Relaxed surfaces of Y3RhGa3 (C2/m)

Miller indices refer to the conventional cell with roughly a = 10.9 Å, b = 4.3 Å, c = 14.1 Å, beta = 109.9°. A slab's termination, or an adsorbate's site, needn't be the most stable one. Unless it was free, the lattice is the bulk crystal's, which may come from another functional.

A (20-1) slab (12 Ga, 4 Rh and 12 Y atoms), relaxed in r2SCAN:
28
Lattice="4.2723 0 0 2.1361 13.2542 0 0 0 24.2197" pbc="T T F"
Y 2.136 8.219 7.852
Y 2.136 12.261 7.926
Ga 4.272 6.019 7.966
Y 4.272 3.107 8.14
Ga 4.272 10.186 8.537
Ga 2.136 1.015 8.627
Rh 2.136 5.392 8.971
Rh 4.272 7.812 9.769
Ga 4.272 12.204 10.189
Ga 2.136 3.082 10.285
Y 2.136 10.084 10.731
Y 4.272 0.956 10.937
Ga 2.136 7.081 10.854
Y 4.272 4.968 11.19
Y 4.272 8.046 13.03
Y 4.272 12.058 13.283
Ga 2.136 5.933 13.366
Y 2.136 2.93 13.489
Ga 2.136 9.932 13.935
Ga 4.272 0.81 14.031
Rh 4.272 5.202 14.45
Rh 2.136 7.622 15.249
Ga 2.136 11.999 15.593
Ga 4.272 2.828 15.683
Y 4.272 9.907 16.08
Y 2.136 0.753 16.294
Ga 4.272 6.995 16.253
Y 2.136 4.795 16.367

A (20-1) slab with N added as an adsorbate (24 Ga, 1 N, 8 Rh and 24 Y atoms), relaxed in r2SCAN with the first 30 atoms held:
57
Lattice="8.5445 0 0 2.1361 13.2542 0 0 0 24.2197" pbc="T T F"
Y 2.136 8.219 6.602
Y 6.408 8.219 6.602
Ga 4.272 6.019 6.716
Ga 8.545 6.019 6.716
Y 2.136 12.261 6.676
Y 6.408 12.261 6.676
Y 4.272 3.107 6.89
Y 8.545 3.107 6.89
Ga 4.272 10.186 7.287
Ga 8.545 10.186 7.287
Ga 2.136 1.015 7.377
Ga 6.408 1.015 7.377
Rh 2.136 5.392 7.721
Rh 6.408 5.392 7.721
Rh 4.272 7.812 8.519
Rh 8.545 7.812 8.519
Ga 4.272 12.204 8.939
Ga 8.545 12.204 8.939
Ga 2.136 3.082 9.035
Ga 6.408 3.082 9.035
Y 2.136 10.084 9.481
Y 6.408 10.084 9.481
Ga 2.136 7.081 9.604
Ga 6.408 7.081 9.604
Y 4.272 0.956 9.687
Y 8.545 0.956 9.687
Y 4.272 4.968 9.94
Y 8.545 4.968 9.94
Y 4.272 8.046 11.78
Y 8.545 8.046 11.78
Y 8.545 12.028 12.013
Y 4.271 12.064 12.016
Ga 2.136 5.913 12.101
Ga 6.408 5.938 12.104
Y 6.408 2.932 12.214
Y 2.134 2.923 12.341
Ga 2.137 9.932 12.677
Ga 6.409 9.931 12.675
Ga 4.305 0.775 12.751
Ga 8.511 0.777 12.755
Rh 4.289 5.233 13.19
Rh 8.525 5.228 13.191
Rh 2.136 7.627 13.959
Rh 6.408 7.62 13.977
Ga 2.115 11.976 14.323
Ga 6.431 11.977 14.322
Ga 4.329 2.866 14.434
Ga 8.483 2.867 14.438
N 2.143 2.765 14.643
Y 4.274 9.923 14.819
Y 8.544 9.921 14.831
Y 6.411 0.704 15.026
Ga 4.268 7.028 15.006
Ga 8.548 7.027 14.997
Y 2.137 0.672 15.088
Y 6.406 4.892 15.141
Y 2.137 4.855 15.203

A (20-1) slab with N added as an adsorbate (24 Ga, 1 N, 8 Rh and 24 Y atoms), relaxed in r2SCAN with the first 30 atoms held:
57
Lattice="8.5445 0 0 2.1361 13.2542 0 0 0 24.2197" pbc="T T F"
Y 2.136 8.219 6.602
Y 6.408 8.219 6.602
Ga 4.272 6.019 6.716
Ga 8.545 6.019 6.716
Y 2.136 12.261 6.676
Y 6.408 12.261 6.676
Y 4.272 3.107 6.89
Y 8.545 3.107 6.89
Ga 4.272 10.186 7.287
Ga 8.545 10.186 7.287
Ga 2.136 1.015 7.377
Ga 6.408 1.015 7.377
Rh 2.136 5.392 7.721
Rh 6.408 5.392 7.721
Rh 4.272 7.812 8.519
Rh 8.545 7.812 8.519
Ga 4.272 12.204 8.939
Ga 8.545 12.204 8.939
Ga 2.136 3.082 9.035
Ga 6.408 3.082 9.035
Y 2.136 10.084 9.481
Y 6.408 10.084 9.481
Ga 2.136 7.081 9.604
Ga 6.408 7.081 9.604
Y 4.272 0.956 9.687
Y 8.545 0.956 9.687
Y 4.272 4.968 9.94
Y 8.545 4.968 9.94
Y 4.272 8.046 11.78
Y 8.545 8.046 11.78
Y 8.546 12.059 12.017
Ga 2.134 5.927 12.104
Ga 6.41 5.942 12.104
Y 2.146 2.924 12.223
Y 6.401 2.963 12.218
Y 4.272 12.081 12.156
Ga 2.115 9.896 12.688
Ga 6.432 9.9 12.69
Ga 4.324 0.864 12.769
Ga 8.494 0.87 12.754
Rh 4.274 5.209 13.173
Rh 8.542 5.238 13.2
Rh 2.114 7.589 14
Rh 6.432 7.594 14
Ga 4.289 2.866 14.421
Ga 8.527 2.871 14.404
Ga 2.044 12.031 14.367
N 4.259 12.016 14.442
Ga 6.509 12.027 14.375
Y 8.547 9.843 14.843
Y 4.276 9.897 14.874
Ga 4.273 6.986 14.982
Y 2.134 0.815 15.1
Y 6.411 0.849 15.075
Y 2.137 4.81 15.117
Y 6.408 4.809 15.131
Ga 8.545 6.965 15.069
